Relaxed structures: Fm-3m Ag(111) on Pnma SrCaSn(001)

6 cells of Ag(111) on 1 of SrCaSn(001), with [1-21] along [010]; the film is strained by +2.8% and −2.8% in the plane and +0.2% along its normal. The learned potential PET-MAD placed the film on the substrate, for up to three pairs of terminations. DFT then relaxed up to 6 Å on each side of the interface, with the rest of the substrate held and the rest of the film rigid, and the same atoms of each slab alone.

The interface (Ag30Ca10Sn10Sr10), relaxed in r2SCAN+rVV10:
60
Lattice="5.1412 0 0 0 8.4172 0 0 0 48" pbc="T T F"
Sr 3.856 3.979 7.048
Sn 1.286 2.07 7.778
Ca 1.28 7.352 7.878
Ca 3.856 1.185 9.344
Sn 3.852 6.388 9.613
Sr 1.285 4.063 10.431
Sr 1.287 8.272 11.684
Sn 3.856 2.221 12.411
Ca 3.856 5.463 12.784
Ca 1.285 2.954 14.144
Sn 1.285 6.196 14.517
Sr 3.856 0.182 15.215
Sr 3.856 4.39 16.516
Sn 1.285 1.988 17.214
Ca 1.285 7.162 17.587
Ca 3.856 1.255 18.947
Sn 3.856 6.43 19.32
Sr 1.285 4.027 20.019
Sr 1.285 8.235 21.319
Sn 3.856 2.221 22.018
Ca 3.856 5.463 22.39
Ca 1.285 2.954 23.751
Sn 1.285 6.196 24.123
Sr 3.852 0.176 24.814
Sr 3.848 4.351 26.02
Sn 1.284 1.869 26.706
Ca 1.272 7.236 27.332
Ca 3.861 1.134 28.751
Sn 3.839 6.245 28.95
Sr 1.261 4.019 29.109
Ag 4.762 7.749 31.33
Ag 2.182 0.723 31.433
Ag 2.167 6.331 31.383
Ag 4.82 2.128 31.545
Ag 4.726 4.941 31.554
Ag 2.325 3.459 31.756
Ag 1.267 7.725 33.8
Ag 3.862 0.701 33.855
Ag 1.316 2.09 33.945
Ag 1.31 4.955 33.874
Ag 3.842 6.353 33.865
Ag 3.949 3.538 33.974
Ag 0.393 0.718 36.239
Ag 2.963 2.121 36.239
Ag 0.393 3.524 36.239
Ag 2.963 4.926 36.239
Ag 0.393 6.329 36.239
Ag 2.963 7.732 36.239
Ag 2.046 0.717 38.581
Ag 4.617 2.119 38.581
Ag 2.046 3.522 38.581
Ag 4.617 4.925 38.581
Ag 2.046 6.328 38.581
Ag 4.617 7.731 38.581
Ag 3.699 0.717 40.943
Ag 1.128 2.12 40.943
Ag 3.699 3.523 40.943
Ag 1.128 4.925 40.943
Ag 3.699 6.328 40.943
Ag 1.128 7.731 40.943

The strained slab of Fm-3m Ag(111) alone (Ag30), relaxed in r2SCAN+rVV10:
30
Lattice="5.1412 0 0 0 8.4172 0 0 0 23.04" pbc="T T F"
Ag 2.221 0.715 6.822
Ag 4.793 2.119 6.822
Ag 2.223 3.522 6.822
Ag 4.793 4.925 6.823
Ag 2.221 6.327 6.822
Ag 4.791 7.731 6.822
Ag 3.877 0.716 9.165
Ag 1.308 2.118 9.165
Ag 3.88 3.522 9.166
Ag 1.308 4.924 9.166
Ag 3.878 6.327 9.165
Ag 1.306 7.73 9.165
Ag 0.377 0.717 11.521
Ag 2.947 2.12 11.521
Ag 0.377 3.522 11.521
Ag 2.947 4.925 11.521
Ag 0.377 6.328 11.521
Ag 2.947 7.731 11.521
Ag 2.03 0.715 13.863
Ag 4.601 2.118 13.863
Ag 2.03 3.521 13.863
Ag 4.601 4.924 13.863
Ag 2.03 6.327 13.863
Ag 4.601 7.73 13.863
Ag 3.683 0.716 16.225
Ag 1.112 2.119 16.225
Ag 3.683 3.521 16.225
Ag 1.112 4.924 16.225
Ag 3.683 6.327 16.225
Ag 1.112 7.73 16.225
